Relaxed structures: HfTa on amorphous Al2O3

The learned potential PET-MAD made the oxide and the electrode by melting and quenching. DFT then relaxed the atoms toward forces of 0.1 eV/Å.

A periodic stack of oxide and electrode (Al58Hf30O87Ta30), relaxed in r2SCAN:
205
Lattice="10.5 0 0 0 10.5 0 0 0 26.7811" pbc="T T T"
O 10.152 10.116 0.027
O 7.576 8.409 0.114
Al 9.97 3.361 0.532
O 1.889 5.953 0.557
O 6.977 5.716 0.659
Al 0.263 6.369 0.81
O 4.38 1.601 1.216
O 1.239 3.217 1.183
O 4.091 4.528 1.294
O 9.142 1.921 1.351
O 6.758 0.214 1.542
O 6.569 3.245 1.462
O 9.892 4.959 1.533
O 2.596 9.628 1.454
Al 4.987 10.349 1.585
Al 9.989 0.357 1.658
Al 7.339 8.988 1.809
Al 7.459 1.781 1.894
Al 2.833 5.595 1.938
Al 4.885 3.123 2.031
O 5.553 8.628 2.049
O 0.329 7.672 2.089
O 0.889 1.036 2.434
Al 7.029 5.895 2.404
Al 1.867 8.409 2.531
O 9.009 9.609 2.481
O 3.139 7.232 2.663
O 7.861 7.44 2.694
Al 1.308 2.882 2.905
Al 2.498 0.407 2.981
O 4.267 0.023 3.268
O 2.038 4.754 3.311
Al 9.59 4.763 3.276
O 5.519 6.036 3.299
Al 4.767 7.633 3.311
Al 9.453 7.932 3.29
O 7.854 4.647 3.373
O 7.428 1.896 3.629
O 2.677 2.082 3.675
O 5.263 3.416 3.728
O 10.392 3.331 3.924
O 1.621 9.555 3.911
O 9.864 6.245 4.101
Al 6.996 3.504 4.445
Al 4.803 4.882 4.648
O 4.964 8.487 4.881
Al 4.948 10.289 4.917
Al 2.305 5.272 5.007
O 3.742 6.314 5.013
O 9.867 8.465 4.984
O 9.643 0.791 5.14
Al 7.888 1.117 5.161
Al 0.318 9.932 5.21
Al 2.899 2.277 5.431
O 3.379 3.958 5.538
O 6.474 0.258 5.579
Al 10.084 2.592 5.592
O 8.182 2.89 5.707
O 6.193 4.669 5.701
Al 10.196 6.852 5.718
O 3.671 0.715 5.811
O 1.28 2.133 6.099
O 1.289 6.175 6.065
Al 4.264 7.496 6.238
O 1.077 9.839 6.756
O 9.438 6.176 7.141
O 3.531 8.79 7.099
Al 2.745 10.442 7.198
Al 6.045 5.089 7.44
O 4.744 6.356 7.515
Ta 8.793 4.177 7.626
Hf 0.977 5.398 8.125
Hf 0.561 2.275 8.192
Hf 5.555 0.461 8.827
Hf 0.642 9.469 8.892
Hf 8.473 10.003 8.998
Hf 9.019 6.9 9.131
Hf 3.474 8.602 9.205
Ta 7.971 2.292 9.43
Hf 4.082 5.626 9.586
Ta 2.7 0.986 9.744
Ta 7.051 4.741 9.796
Hf 6.336 8.271 10.149
Ta 2.096 3.529 10.31
Ta 9.9 4.303 10.323
Ta 1.322 6.907 10.527
Ta 5.054 2.683 10.675
Hf 10.362 1.297 11.055
Ta 7.242 0.53 11.227
Ta 4.513 10.305 11.501
Ta 9.432 8.753 11.612
Ta 1.903 9.562 11.572
Ta 4.087 7.526 11.878
Hf 7.308 6.454 11.993
Ta 7.85 3.357 12.226
Ta 2.378 5.176 12.309
Ta 9.952 6.005 12.683
Ta 2.75 2.037 12.782
Hf 5.06 4.352 13.113
Ta 5.694 1.579 13.289
Hf 6.345 8.927 13.371
Hf 10.449 3.21 13.545
Ta 0.702 0.005 13.706
Hf 8.586 0.879 13.719
Hf 1.529 7.638 13.691
Ta 4.234 6.689 14.446
Ta 9.128 8.486 14.401
Ta 3.637 10.106 14.366
Hf 7.373 6.027 14.781
Hf 2.194 4.437 14.989
Ta 7.32 3.202 15.328
Ta 4.337 2.467 15.513
Hf 6.354 0.25 15.744
Ta 1.585 1.587 15.716
Hf 10.151 6.293 16.032
Hf 1.358 9.14 16.338
Ta 4.777 8.351 16.517
Hf 9.182 0.531 16.598
Ta 9.997 3.433 16.602
Hf 5.139 5.154 16.689
Ta 7.681 8.116 16.821
Hf 2.587 6.496 16.973
Hf 3.718 0.417 17.505
Hf 2.415 3.312 17.844
Hf 6.375 2.481 17.944
Hf 7.991 5.193 17.92
Ta 0.944 0.571 18.332
Ta 6.708 10.043 18.348
Hf 9.851 8.456 18.547
Al 5.192 7.703 19.041
Hf 2.36 8.386 19.141
Al 9.664 2.883 19.209
O 6.456 4.471 19.279
O 2.511 3.784 19.809
O 6.376 7.037 20.321
O 4.021 8.309 20.346
O 7.04 9.866 20.332
O 8.432 2.079 20.371
Al 1.761 2.239 20.441
O 1.484 6.881 20.45
O 9.379 8.096 20.54
Al 2.465 5.349 20.576
Al 7.616 8.242 20.748
O 0.173 3.17 20.761
Al 5.854 5.383 20.762
O 0.577 0.74 21.089
Al 7.2 0.989 21.093
O 4.138 5.411 21.146
Al 10.48 6.988 21.453
O 9.627 5.523 21.554
O 5.817 1.726 21.743
Al 9.697 1.735 21.655
O 2.781 1.669 21.976
Al 3.724 8.473 22.055
O 1.853 4.843 22.239
O 8.501 0.489 22.292
O 2.063 9.103 22.297
Al 1.691 0.331 22.356
Al 0.1 4.322 22.369
O 7.528 8.3 22.535
O 6.384 5.547 22.596
Al 4.407 1.918 22.709
O 4.665 9.657 22.806
Al 3.447 5.186 22.995
O 10.157 2.697 23.059
O 3.72 7.051 23.084
O 4.524 3.677 23.155
O 0.227 7.356 23.257
Al 8.211 9.709 23.433
Al 6.68 7.092 23.469
Al 6.143 4.143 23.709
O 7.523 3.082 23.848
Al 1.18 8.737 23.845
O 0.891 0.034 23.94
O 10.007 4.876 24.129
O 4.546 1.166 24.351
Al 5.214 9.917 24.409
O 6.906 10.391 24.41
Al 9.581 6.519 24.487
O 9.352 8.997 24.524
Al 9.351 3.241 24.575
O 5.598 7.988 24.663
Al 7.333 1.557 24.77
O 3.225 5.475 24.783
O 7.763 6.62 24.783
Al 3.801 7.193 24.918
O 9.026 1.357 25.008
O 2.47 8.537 25.206
Al 0.155 0.807 25.406
O 5.809 4.619 25.414
O 0.364 2.71 25.752
O 3.531 3.111 26.011
Al 4.647 1.672 26.086
O 6.358 2.146 26.079
O 1.926 0.826 26.191
O 8.646 3.806 26.215
Al 4.128 4.886 26.191
Al 6.489 7.007 26.229
O 10.035 7.123 26.178
Al 9.181 8.719 26.214
O 4.535 10.182 26.367
Al 1.966 2.575 26.495
O 4.648 6.692 26.465
Al 2.767 9.815 26.466
Al 6.959 3.996 26.652

A periodic stack of oxide and electrode (Al58Hf30O87Ta30), relaxed in r2SCAN:
205
Lattice="10.5 0 0 0 10.5 0 0 0 27.0945" pbc="T T T"
Al 2.58 6.22 0.109
Al 5.676 1.938 0.334
O 5.941 3.688 0.304
O 6.003 6.185 0.395
Al 0.152 0.794 0.508
O 3.333 4.526 0.483
O 8.787 5.146 0.51
O 3.892 1.693 0.598
Al 3.317 10.482 0.728
O 1.525 10.111 0.939
Al 7.081 4.941 1.029
O 0.924 6.286 0.994
Al 5.429 7.838 1.034
Al 0.961 8.226 1.111
O 3.768 7.016 1.357
O 9.636 8.46 1.361
Al 3.334 3.132 1.52
O 4.68 9.669 1.551
Al 9.936 5.759 1.767
O 6.232 1.424 1.922
O 9.927 1.65 1.901
O 6.534 8.167 2.391
Al 6.179 10.133 2.562
O 2.103 2.811 2.725
O 7.175 4.45 2.712
Al 0.374 2.852 2.824
O 1.683 7.976 2.781
O 8.005 10.18 2.763
O 4.527 3.345 2.855
O 0.028 4.567 2.935
O 8.838 6.609 2.902
Al 6.232 2.927 2.974
Al 3.101 6.841 3.015
Al 8.749 8.495 3.115
Al 8.793 1.188 3.303
O 2.512 5.331 3.775
O 7.448 2.192 3.989
O 4.272 7.714 4.014
Al 7.949 5.438 4.138
Al 6.121 7.828 4.087
O 10.079 2.137 4.23
Al 3.241 3.606 4.175
O 10.091 9.396 4.186
Al 1.15 8.619 4.314
O 5.706 9.746 4.34
Al 0.746 5.383 4.592
O 6.356 6.195 4.705
O 7.834 8.174 4.669
O 2.355 9.745 4.905
O 9.482 5.401 5.135
O 3.144 2.036 5.177
Al 3.974 9.045 5.168
O 1.16 7.132 5.324
O 4.544 4.051 5.384
O 8.14 0.52 5.681
O 1.232 3.966 5.664
O 7.318 4.226 5.703
Al 7.658 2.399 5.791
Al 9.693 10.188 5.825
Al 0.157 2.514 5.876
Al 6.292 10.458 6.019
Al 2.392 0.698 6.123
O 0.558 0.801 6.145
Al 5.759 5.144 6.108
O 4.404 10.346 6.308
O 6.057 1.767 6.418
Al 8.019 7.914 6.394
Al 4.289 2.643 6.517
O 9.157 2.958 6.638
O 3.596 7.982 6.615
Al 8.906 4.788 6.741
O 9.51 8.765 6.845
O 6.657 8.921 6.919
Al 1.856 7.468 7.032
O 8.042 6.355 7.215
Hf 1.895 4.595 7.728
O 10.355 5.04 7.85
Hf 3.678 9.59 8.145
Ta 4.067 6.66 8.394
Hf 5.843 1.532 8.729
Ta 4.898 4.274 8.941
Hf 9.793 8.559 8.944
Ta 2.948 2.204 8.99
Ta 6.573 9.419 9.02
Hf 7.163 6.141 9.117
Ta 8.825 0.697 9.631
Ta 10.357 5.671 9.807
Ta 1.919 7.808 9.805
Ta 1.151 0.248 9.867
Ta 0.447 3.021 9.995
Hf 7.707 3.412 10.409
Ta 3.986 0.245 10.687
Ta 2.697 4.997 10.674
Ta 4.609 7.985 10.72
Ta 7.634 8.087 11.073
Ta 4.875 2.901 11.251
Hf 6.836 0.453 11.551
Ta 5.605 5.642 11.689
Ta 9.862 9.694 11.754
Ta 2.16 2.098 12.066
Ta 8.426 5.57 12.124
Hf 0.337 7.17 12.214
Hf 9.663 1.891 12.296
Hf 2.26 9.612 12.712
Hf 0.738 4.448 12.851
Ta 3.193 6.836 12.949
Hf 5.241 8.796 13.416
Hf 4.613 1.183 13.475
Hf 6.923 3.475 13.552
Hf 3.853 4.196 13.658
Hf 8.267 8.302 13.906
Hf 7.613 0.705 14.461
Hf 10.491 0.035 14.61
Hf 6.274 6.146 14.689
Ta 9.222 5.69 14.798
Ta 2.233 2.177 15.049
Ta 0.823 7.79 14.974
Hf 9.789 2.855 15.233
Ta 3.073 10.126 15.599
Hf 1.64 5.154 15.921
Hf 3.888 7.416 15.854
Ta 5.181 1.484 16.172
Ta 6.256 9.303 16.169
Ta 9.206 8.772 16.699
Hf 7.438 3.931 16.781
Hf 4.535 4.31 16.777
Ta 8.481 1.162 17.184
Ta 9.756 6.127 17.414
Ta 1.422 7.715 17.502
Hf 0.79 0.268 17.643
Ta 3.051 2.051 17.629
Hf 6.834 6.905 17.682
Hf 10.322 3.22 18.122
Hf 4.236 9.93 18.2
Hf 5.987 2.083 18.801
Hf 7.455 9.777 18.865
O 3.337 8.711 19.719
O 0.858 10.445 19.745
O 6.385 7.268 19.915
Al 0.407 6.625 20.037
Al 9.806 0.877 20.143
O 10.35 2.693 20.055
Al 4.649 7.623 20.389
O 8.808 9.797 20.429
Al 1.905 9.358 20.633
O 1.276 5.21 20.697
O 4.23 5.86 20.721
O 5.864 2.78 20.777
O 9.283 6.931 20.964
Al 5.47 4.512 21.078
Al 7.522 6.657 21.163
Al 0.511 3.685 21.311
O 1.317 7.793 21.318
Al 2.869 4.886 21.491
Al 9.135 8.597 21.614
O 2.172 3.198 21.729
O 4.825 8.809 21.791
O 9.825 1.155 22.004
O 6.802 5.303 22.063
O 2.125 10.225 22.191
O 6.864 0.489 22.259
Al 5.73 1.929 22.325
O 7.53 8.106 22.288
O 4.419 3.993 22.513
O 10.016 4.222 22.581
Al 6.335 9.326 22.605
O 4.201 1.175 22.916
Al 8.305 1.42 22.893
Al 3.767 9.792 22.944
O 2.719 5.804 23.025
Al 1.81 7.288 22.975
O 10.011 9.211 22.952
Al 2.865 2.375 23.111
Al 0.511 0.247 23.245
O 7.086 2.774 23.233
Al 6.963 4.493 23.738
O 1.364 1.688 23.889
Al 10.093 5.228 23.931
O 0.334 6.872 23.928
O 2.901 8.431 23.853
O 5.416 9.543 24.092
Al 3.826 4.933 24.17
O 8.834 0.788 24.388
Al 10.134 8.448 24.548
O 2.917 3.432 24.606
O 8.413 5.056 24.624
O 5.551 4.739 24.815
O 0.861 9.72 24.904
Al 1.345 2.835 25.285
O 0.228 4.265 25.338
Al 2.376 9 25.446
O 3.601 5.981 25.69
O 8.966 8.067 25.689
Al 5.559 9.838 25.795
Al 8.174 1.181 25.915
O 6.346 0.917 26.145
Al 9.1 4.24 26.101
O 3.764 9.891 26.159
O 8.359 2.773 26.44
Al 4.907 5.028 26.572
O 1.911 7.885 26.677
O 1.03 2.01 26.75
O 6.555 8.829 26.912
O 9.082 0.087 26.98
Al 8.475 8.897 27.089

A periodic stack of oxide and electrode (Al58Hf30O87Ta30), relaxed in r2SCAN:
205
Lattice="10.5 0 0 0 10.5 0 0 0 27.0146" pbc="T T T"
O 6.263 9.887 0.111
O 7.186 3.76 0.209
O 4.358 4.9 0.247
Al 6.353 8.193 0.167
O 0.811 1.181 0.54
Al 5.528 3.615 0.558
O 8.019 7.692 0.599
Al 0.999 2.948 0.71
O 4.826 7.557 0.825
Al 6.091 0.833 0.967
Al 2.79 4.812 1.074
O 0.884 9.087 1.12
Al 8.292 3.159 1.38
O 7.738 1.408 1.572
O 10.051 3.486 1.583
O 2.577 3.141 1.664
Al 0.725 7.383 1.771
O 2.156 6.238 1.858
Al 1.107 0.11 1.954
O 5.056 0.891 2.419
O 5.231 3.507 2.352
O 6.489 6.327 2.378
O 9.721 6.442 2.384
Al 8.089 7.257 2.417
Al 4.896 7.126 2.536
O 2.631 0.555 2.68
Al 3.782 2.263 2.693
Al 8.446 0.321 2.791
O 8.017 4.142 2.818
O 7.856 9.139 2.845
O 10.211 0.363 2.987
Al 6.358 4.69 3.147
Al 9.815 4.757 3.124
Al 4.055 10.19 3.251
O 4.119 5.878 3.519
O 4.604 8.551 3.561
O 1.144 4.641 3.663
O 1.261 7.689 3.659
Al 2.264 6.14 3.759
O 7.96 7.099 4.273
O 3.244 2.646 4.449
O 8.242 0.929 4.46
Al 7.873 8.786 4.635
Al 10.145 0.525 4.824
Al 1.609 3.344 4.793
O 4.249 0.099 4.93
O 9.296 4.775 4.908
O 6.286 5.024 4.882
O 0.187 2.267 4.968
Al 0.545 8.417 5.136
O 9.473 9.253 5.104
Al 7.878 5.739 5.397
O 1.153 10.138 5.427
Al 4.631 5.74 5.488
O 2.81 6.017 5.498
O 6.57 9.575 5.534
Al 4.797 8.927 5.553
Al 7.098 0.797 5.831
Al 4.036 1.615 5.758
O 5.765 1.994 6.016
Al 9.797 3.516 6.085
O 5.291 7.282 6.165
O 0.421 7.08 6.283
O 1.191 4.127 6.359
O 3.287 8.969 6.58
O 4.641 4.476 6.836
Al 1.697 5.924 6.896
O 8.047 6.614 6.907
Al 1.978 10.236 7.015
O 2.921 1.344 7.098
O 8.219 0.782 7.185
Al 6.103 3.393 7.199
Hf 9.717 7.131 8.059
Hf 6.533 7.476 8.083
Hf 8.56 2.526 8.348
Hf 1.008 3.482 8.439
Hf 3.415 8.259 8.487
Hf 8.425 9.915 8.725
Hf 4.104 4.776 8.854
Hf 3.188 1.287 9.31
Ta 0.76 9.415 9.474
Hf 7.054 4.853 9.838
Ta 6.047 2.139 9.884
Hf 1.552 6.315 9.882
Ta 5.496 9.79 9.923
Hf 10.272 1.458 10.528
Hf 9.711 4.642 10.467
Ta 8.283 7.6 10.639
Hf 5.353 6.97 10.775
Ta 2.245 3.617 11.032
Ta 2.919 9.247 11.134
Ta 7.506 10.213 11.614
Ta 5.043 4.069 11.73
Ta 7.734 2.562 12.061
Hf 4.762 1.25 12.249
Ta 3.022 6.505 12.287
Hf 0.298 8.185 12.268
Ta 1.983 1.127 12.41
Ta 7.881 5.256 12.821
Ta 0.624 5.484 12.892
Hf 5.082 8.877 12.946
Ta 0.067 2.992 12.979
Hf 9.695 0.319 13.303
Ta 5.14 5.991 13.796
Hf 7.921 8.091 13.768
Ta 3.028 3.672 13.95
Ta 2.398 9.409 13.993
Ta 5.742 3.256 14.434
Hf 6.799 0.34 14.497
Hf 8.625 3.186 15.099
Ta 2.281 6.891 15.147
Ta 4.121 0.86 15.154
Ta 9.665 6.33 15.16
Ta 0.05 9.017 15.388
Hf 1.043 1.321 15.55
Ta 7.045 5.636 15.721
Hf 0.929 4.314 15.819
Hf 5.118 8.093 15.869
Ta 4.232 5.098 16.395
Ta 8.642 0.633 16.488
Ta 3.141 2.677 16.826
Ta 2.674 9.617 16.775
Hf 8.172 8.229 16.911
Hf 6.407 3.079 17.238
Ta 0.504 7.46 17.545
Hf 5.779 10.34 17.634
Ta 9.023 5.321 17.669
Ta 3.333 7.348 17.995
Hf 9.97 2.692 18.102
Hf 0.052 10.161 18.253
Hf 6.129 6.429 18.352
Hf 1.661 5.151 18.516
Al 7.842 3.904 19.759
O 5.871 10.101 19.771
O 4.853 7.238 19.944
O 2.33 6.938 19.965
O 6.503 2.624 20.128
O 9.233 2.796 20.054
O 2.533 4.546 20.311
Al 1.619 8.567 20.254
Al 6.898 0.88 20.512
O 0.287 9.895 20.469
Al 3.772 5.845 20.631
Al 9.18 6.317 20.576
Al 4.788 8.931 20.598
O 3.106 9.635 20.594
O 1.167 1.84 20.656
O 3.579 2.047 21.026
O 8.52 0.45 21.083
Al 9.932 1.635 21.129
O 7.877 5.12 21.124
Al 2.472 0.658 21.157
Al 2.192 3.172 21.222
O 8.61 7.863 21.166
O 5.119 4.633 21.262
Al 5.139 2.75 21.404
Al 9.306 9.376 21.404
O 6.001 1.128 22.038
O 10.338 5.914 22.125
O 1.347 8.289 22.196
Al 6.601 4.878 22.292
O 3.221 6.322 22.321
O 5.071 8.631 22.308
Al 1.46 6.577 22.56
O 10.159 2.215 22.772
O 1.932 0.504 22.869
O 2.092 3.48 22.97
O 7.303 3.412 23.099
O 9.712 9.706 23.148
O 6.241 6.355 23.218
O 4.901 3.064 23.274
Al 4.48 6.928 23.396
Al 0.976 9.573 23.375
Al 6.266 1.892 23.623
Al 1.307 1.991 23.82
Al 8.851 2.808 23.806
Al 5.396 9.567 23.765
Al 9.871 5.685 23.875
Al 3.535 3.811 24.066
O 7.114 9.09 24.177
O 7.903 1.329 24.339
O 1.051 6.168 24.297
Al 7.171 7.301 24.373
O 5.166 0.657 24.492
Al 8.585 10.185 24.466
O 9.535 4.176 24.578
O 4.097 5.469 24.629
O 4.225 8.369 24.55
O 8.848 6.949 24.769
O 0.344 1.135 24.992
O 1.344 9.119 25.041
O 2.911 2.432 25.067
Al 2.93 8.756 25.735
Al 3.997 1.195 25.755
O 6.141 7.053 25.791
Al 1.363 6.084 26.023
O 9.403 9.553 25.953
Al 4.503 6.371 26.248
Al 0.578 10.404 26.214
O 2.819 7.062 26.29
Al 9.287 7.801 26.377
O 3.157 10.33 26.409
O 1.557 4.475 26.808
O 5.085 1.991 26.975
O 0.166 6.929 26.963

A periodic stack of oxide and electrode (Al58Hf30O87Ta30), relaxed in r2SCAN:
205
Lattice="10.5 0 0 0 10.5 0 0 0 27.7605" pbc="T T T"
O 4.799 2.979 0.02
Al 3.938 1.444 0.089
O 8.236 9.816 0.099
Al 9.511 5.516 0.324
Al 2.329 5.838 0.322
O 5.908 7.743 0.279
O 5.333 0.2 0.458
O 8.953 3.816 0.638
Al 4.701 9.055 0.58
Al 6.359 3.421 0.681
O 0.685 5.268 0.678
Al 9.966 9.839 0.85
O 8.432 6.673 0.931
Al 7.019 0.281 0.952
O 7.358 1.989 0.999
O 10.091 1.07 1.087
O 2.565 7.385 1.26
O 1.382 9.695 1.3
Al 6.817 6.647 1.447
Al 1.465 1.249 1.582
O 5.956 5.027 1.562
Al 9.122 2.409 1.774
O 2.78 4.824 1.916
O 3.303 1.644 1.973
Al 1.047 4.549 2.271
O 4.3 9.196 2.336
O 0.591 2.844 2.484
Al 4.396 5.056 2.491
O 9.713 9.047 2.469
O 7.026 9.998 2.607
Al 3.22 7.856 2.782
Al 0.879 9.395 3.034
O 6.981 7.356 3.118
Al 8.157 8.719 3.218
O 1.192 0.56 3.326
O 0.099 5.48 3.348
O 4.369 6.639 3.322
O 8.434 2.324 3.362
Al 3.88 2.274 3.526
Al 5.427 10.108 3.491
O 4.686 3.913 3.777
O 5.418 1.363 3.854
O 1.877 8.181 3.911
Al 0.718 2.008 4.238
Al 5.664 7.363 4.369
Al 7.113 2.099 4.451
O 2.486 2.602 4.603
O 5.303 8.991 4.814
O 8.695 8.797 4.911
Al 0.014 5.057 4.989
O 0.191 3.373 5.363
O 6.907 3.636 5.397
Al 5.363 4.498 5.372
O 10.322 0.999 5.488
O 1.736 5.515 5.516
Al 1.742 7.325 5.546
O 7.532 0.948 5.681
O 5.732 6.214 5.658
Al 8.949 10.425 5.695
O 9.027 5.626 5.81
Al 2.441 3.855 5.934
Al 9.025 7.425 6.144
O 0.233 7.697 6.378
O 4.126 4.003 6.477
Al 7.983 4.41 6.668
O 2.765 8.084 6.702
Al 0.029 2.274 6.916
O 7.69 7.566 7.216
O 1.651 3.193 7.389
O 8.833 10.112 7.41
O 8.861 3.056 7.458
Hf 4.046 9.463 7.452
Al 6.076 6.771 7.569
O 6.686 4.992 7.734
Hf 7.561 1.31 7.93
Hf 1.339 8.122 8.401
Hf 5.02 3.537 8.463
Ta 2.357 1.4 8.563
Al 10.292 0.232 8.703
Hf 7.838 8.87 8.925
Hf 1.498 4.36 9.217
Hf 5.177 0.655 9.468
Hf 9.065 3.402 9.831
Ta 4.902 8.079 9.805
Ta 6.583 5.49 10.138
Ta 9.72 6.334 10.287
Ta 3.941 5.418 10.379
Ta 2.697 9.951 10.35
Ta 8.42 0.65 10.797
Ta 3.468 2.72 10.846
Ta 10.384 9.102 10.803
Ta 0.842 1.651 10.971
Ta 1.832 7.021 11.004
Ta 6.409 2.696 11.151
Ta 7.787 7.818 11.552
Ta 0.513 4.483 11.877
Hf 5.813 9.893 11.977
Hf 5.29 6.924 12.517
Hf 8.12 5.049 12.554
Ta 9.366 2.395 12.813
Ta 3.051 8.744 12.873
Ta 5.233 4.125 13.072
Hf 10.294 7.294 13.216
Hf 3.747 1.141 13.297
Ta 0.771 10.307 13.325
Hf 2.709 5.455 13.379
Hf 8.407 10.064 13.529
Ta 1.53 2.501 13.794
Hf 6.677 1.979 14.364
Ta 7.593 7.488 14.475
Hf 0.028 4.572 14.897
Hf 5.149 9.53 14.863
Hf 4.629 6.512 15.293
Ta 1.908 7.881 15.334
Hf 9.68 1.632 15.6
Hf 4.043 3.426 15.576
Hf 7.303 4.892 15.712
Ta 9.935 9.169 15.65
Ta 2.066 0.237 15.941
Ta 9.771 6.668 16.526
Hf 7.39 10.477 16.554
Ta 2.162 5.698 17.015
Ta 4.583 1.048 17.11
Ta 1.578 2.766 17.123
Hf 6.891 7.663 17.179
Hf 3.925 8.804 17.506
Ta 9.569 3.868 17.585
Hf 6.856 2.717 17.677
Ta 4.851 5.941 17.949
Hf 0.979 8.74 18.078
Hf 10.088 1.006 18.566
Hf 3.982 3.558 18.575
Ta 2.493 0.632 18.802
Hf 7.45 5.38 19.002
Al 0.436 6.298 19.283
O 9.467 5.202 19.476
Al 0.07 3.806 20.088
O 0.721 7.917 20.075
O 1.221 5.151 20.43
O 3.622 3.841 20.703
O 9.353 0.493 20.759
O 2.878 0.884 20.826
Al 5.196 4.855 21.002
O 0.836 2.519 21.138
O 6.941 5.666 21.153
O 8.467 8.045 21.415
Al 2.641 2.561 21.559
O 8.942 3.505 21.592
Al 2.525 5.305 21.591
Al 1.37 8.278 21.65
Al 9.758 1.939 21.667
Al 9.038 9.593 21.82
O 4.134 6.092 21.939
O 3.044 8.895 21.972
Al 3.601 0.12 22.239
Al 7.322 7.083 22.192
Al 7.654 4.433 22.294
O 6.018 3.719 22.44
O 1.625 6.705 22.469
O 0.213 9.298 22.607
O 2.251 3.933 22.722
O 3.836 1.867 22.847
Al 4.142 7.683 22.843
O 5.952 7.997 22.861
O 7.868 10.119 23.131
O 9.804 1.694 23.4
O 7.961 5.863 23.439
Al 5.376 2.511 23.634
O 4.613 10.095 23.573
Al 6.287 9.576 23.768
Al 1.03 6.086 23.995
O 10.319 4.793 24.137
O 6.706 1.55 24.266
Al 8.407 1.002 24.36
Al 2.807 3.732 24.354
Al 0.283 9.246 24.399
Al 10.385 3.042 24.462
O 10.438 7.408 24.586
O 3.583 7.899 24.557
O 2.474 5.414 24.722
O 4.49 3.519 24.874
Al 9.032 6.221 24.857
O 1.554 2.598 25.015
O 1.708 10.077 25.06
O 9.351 10.069 25.184
Al 3.97 9.604 25.336
O 5.845 9.115 25.496
O 9.06 2.488 25.559
O 5.287 6.167 25.727
Al 3.418 6.519 25.739
O 8.003 7.543 25.781
Al 2.098 1.108 25.881
O 3.845 0.847 25.988
Al 6.264 7.532 26.196
Al 5.007 4.362 26.387
O 9.175 5.255 26.351
Al 8.896 8.921 26.455
Al 8.444 3.672 26.652
O 1.949 6.996 26.692
O 6.756 4.053 26.806
O 3.587 5.176 27.082
O 3.464 9.044 27.104
O 10.475 8.745 27.276
O 2.066 1.451 27.623
Al 1.803 8.469 27.675
